Relaxed surfaces of RuAl2Tc4Mo3 (P4/mmm)

Miller indices refer to the conventional cell with roughly a = 3.0 Å, c = 15.5 Å. A slab's termination, or an adsorbate's site, needn't be the most stable one. Unless it was free, the lattice is the bulk crystal's, which may come from another functional.

A (001) slab (2 Al, 3 Mo, 1 Ru and 4 Tc atoms), relaxed in PBEsol with the first 4 atoms held:
10
Lattice="3.065 0 0 0 3.065 0 0 0 28.1647" pbc="T T F"
Tc 0 0 11.7
Mo 1.533 1.533 13.109
Tc 0 0 14.76
Mo 1.533 1.533 16.287
Al 1.533 1.533 7.415
Ru 0 0 8.637
Al 1.533 1.533 10.115
Tc 0 0 17.819
Mo 1.533 1.533 19.478
Tc 0 0 20.773

A (110) slab (10 Al, 15 Mo, 5 Ru and 20 Tc atoms), relaxed in PBEsol:
50
Lattice="4.3346 0 0 0 15.2113 0 0 0 23.2491" pbc="T T F"
Al 0 1.408 7.239
Mo 0 7.606 7.243
Al 0 13.803 7.239
Mo 0 4.379 7.276
Mo 0 10.832 7.276
Ru 2.167 0 7.414
Tc 2.167 3.007 7.391
Tc 2.167 6.109 7.432
Tc 2.167 9.102 7.432
Tc 2.167 12.204 7.391
Mo 2.167 4.418 9.394
Tc 0 6.081 9.4
Mo 2.167 7.606 9.437
Tc 0 9.13 9.4
Mo 2.167 10.793 9.394
Ru 0 0 9.479
Al 2.167 1.398 9.512
Tc 0 3.036 9.474
Tc 0 12.175 9.474
Al 2.167 13.814 9.512
Ru 2.167 0 11.625
Al 0 1.395 11.625
Tc 2.167 3.041 11.625
Mo 0 4.439 11.625
Tc 2.167 6.077 11.625
Mo 0 7.606 11.625
Tc 2.167 9.135 11.625
Mo 0 10.772 11.625
Tc 2.167 12.17 11.625
Al 0 13.816 11.625
Al 2.167 1.398 13.737
Al 2.167 13.814 13.737
Ru 0 0 13.77
Tc 0 3.036 13.775
Tc 0 6.081 13.849
Mo 2.167 7.606 13.813
Tc 0 9.13 13.849
Tc 0 12.175 13.775
Mo 2.167 4.418 13.855
Mo 2.167 10.793 13.855
Ru 2.167 0 15.835
Tc 2.167 6.109 15.817
Tc 2.167 9.102 15.817
Tc 2.167 3.007 15.858
Tc 2.167 12.204 15.858
Al 0 1.408 16.01
Mo 0 4.379 15.973
Mo 0 7.606 16.006
Mo 0 10.832 15.973
Al 0 13.803 16.01

A (105) slab (10 Al, 15 Mo, 5 Ru and 20 Tc atoms), relaxed in PBEsol:
50
Lattice="3.065 0 0 0 21.5926 0 0 0 23.4094" pbc="T T F"
Mo 1.533 2.14 7.295
Al 1.533 19.358 7.297
Tc 0 0.051 7.449
Mo 1.533 6.52 7.396
Mo 1.533 10.958 7.445
Tc 0 12.896 7.43
Tc 0 4.249 7.494
Tc 0 8.641 7.463
Al 1.533 15.191 7.534
Ru 0 17.322 7.573
Mo 1.533 21.407 9.444
Tc 0 2.056 9.495
Mo 1.533 4.301 9.528
Tc 0 6.444 9.518
Mo 1.533 8.734 9.542
Tc 0 10.816 9.527
Al 1.533 13.003 9.633
Ru 0 15.049 9.619
Al 1.533 17.093 9.563
Tc 0 19.316 9.568
Mo 1.533 19.252 11.643
Mo 1.533 2.095 11.705
Tc 0 4.258 11.716
Tc 0 8.607 11.66
Al 1.533 10.831 11.75
Ru 0 12.891 11.705
Al 1.533 14.952 11.66
Tc 0 17.175 11.749
Tc 0 21.525 11.693
Mo 1.533 6.53 11.767
Tc 0 6.467 13.841
Al 1.533 8.69 13.846
Ru 0 10.733 13.79
Al 1.533 12.779 13.777
Tc 0 2.134 13.915
Tc 0 14.966 13.883
Mo 1.533 17.048 13.867
Tc 0 19.338 13.891
Mo 1.533 21.482 13.881
Mo 1.533 4.376 13.965
Ru 0 8.46 15.837
Al 1.533 10.591 15.876
Tc 0 17.142 15.946
Tc 0 21.533 15.915
Tc 0 4.139 15.96
Tc 0 12.886 15.98
Mo 1.533 14.824 15.965
Mo 1.533 19.262 16.013
Mo 1.533 2.05 16.114
Al 1.533 6.424 16.112

A (111) slab (20 Al, 30 Mo, 10 Ru and 40 Tc atoms), relaxed in PBEsol:
100
Lattice="4.3346 0 0 0 30.7298 0 0 0 25.3081" pbc="T T F"
Mo 0 7.419 7.491
Tc 2.167 8.758 7.78
Mo 0 10.491 7.793
Tc 0 24.18 7.775
Mo 2.167 26.013 7.783
Tc 2.167 11.773 8.079
Al 0 13.361 8.104
Tc 0 27.318 8.073
Al 2.167 28.851 8.067
Al 2.167 0.858 8.525
Ru 2.167 14.708 8.479
Al 0 16.126 8.476
Ru 0 30.147 8.502
Tc 2.167 17.681 8.847
Tc 0 2.396 8.94
Mo 0 19.06 8.913
Mo 2.167 3.783 9.057
Mo 0 22.236 9.229
Tc 0 5.42 9.268
Tc 2.167 20.749 9.298
Mo 2.167 6.815 9.364
Tc 2.167 23.717 9.502
Tc 0 8.441 9.693
Mo 0 25.449 9.755
Mo 2.167 10.101 9.926
Tc 0 11.454 10.143
Tc 2.167 26.866 10.102
Al 2.167 13.052 10.392
Al 0 28.456 10.398
Ru 0 14.436 10.522
Ru 2.167 29.844 10.531
Al 2.167 15.812 10.74
Al 0 0.486 10.786
Tc 0 17.432 10.913
Tc 2.167 2.098 10.995
Mo 2.167 18.835 10.996
Mo 0 3.447 11.162
Tc 0 20.43 11.29
Tc 2.167 5.06 11.391
Mo 2.167 21.959 11.48
Mo 0 6.574 11.617
Tc 0 23.429 11.668
Tc 2.167 8.073 11.793
Mo 2.167 25.068 11.905
Mo 0 9.718 12.119
Tc 0 26.479 12.207
Tc 2.167 11.123 12.277
Al 0 12.764 12.479
Al 2.167 28.127 12.453
Ru 2.167 14.142 12.654
Ru 0 29.507 12.654
Al 0 15.52 12.829
Al 2.167 0.157 12.855
Tc 2.167 17.161 13.031
Tc 0 1.805 13.101
Mo 0 18.566 13.189
Mo 2.167 3.216 13.403
Tc 2.167 20.211 13.515
Tc 0 4.855 13.64
Mo 0 21.71 13.691
Mo 2.167 6.326 13.828
Tc 2.167 23.224 13.917
Tc 0 7.854 14.018
Mo 0 24.837 14.146
Mo 2.167 9.449 14.312
Tc 2.167 26.186 14.313
Tc 0 10.852 14.396
Al 0 27.798 14.522
Al 2.167 12.472 14.568
Ru 0 13.848 14.786
Ru 2.167 29.17 14.778
Al 2.167 15.232 14.916
Al 0 30.558 14.91
Tc 2.167 1.418 15.206
Tc 0 16.83 15.165
Mo 2.167 18.183 15.382
Mo 0 2.836 15.553
Tc 0 19.844 15.615
Tc 2.167 4.567 15.806
Mo 2.167 21.469 15.944
Tc 2.167 7.535 16.01
Tc 0 22.865 16.041
Mo 0 6.048 16.079
Mo 2.167 24.501 16.251
Mo 0 9.224 16.395
Tc 0 25.888 16.368
Tc 2.167 10.603 16.462
Al 0 12.158 16.832
Ru 2.167 13.576 16.829
Al 2.167 27.426 16.783
Ru 0 28.867 16.806
Tc 0 0.966 17.235
Al 0 14.924 17.204
Tc 2.167 16.511 17.229
Al 2.167 30.163 17.241
Mo 2.167 2.272 17.525
Tc 0 4.104 17.533
Mo 0 17.793 17.515
Tc 2.167 19.526 17.528
Mo 0 20.865 17.817
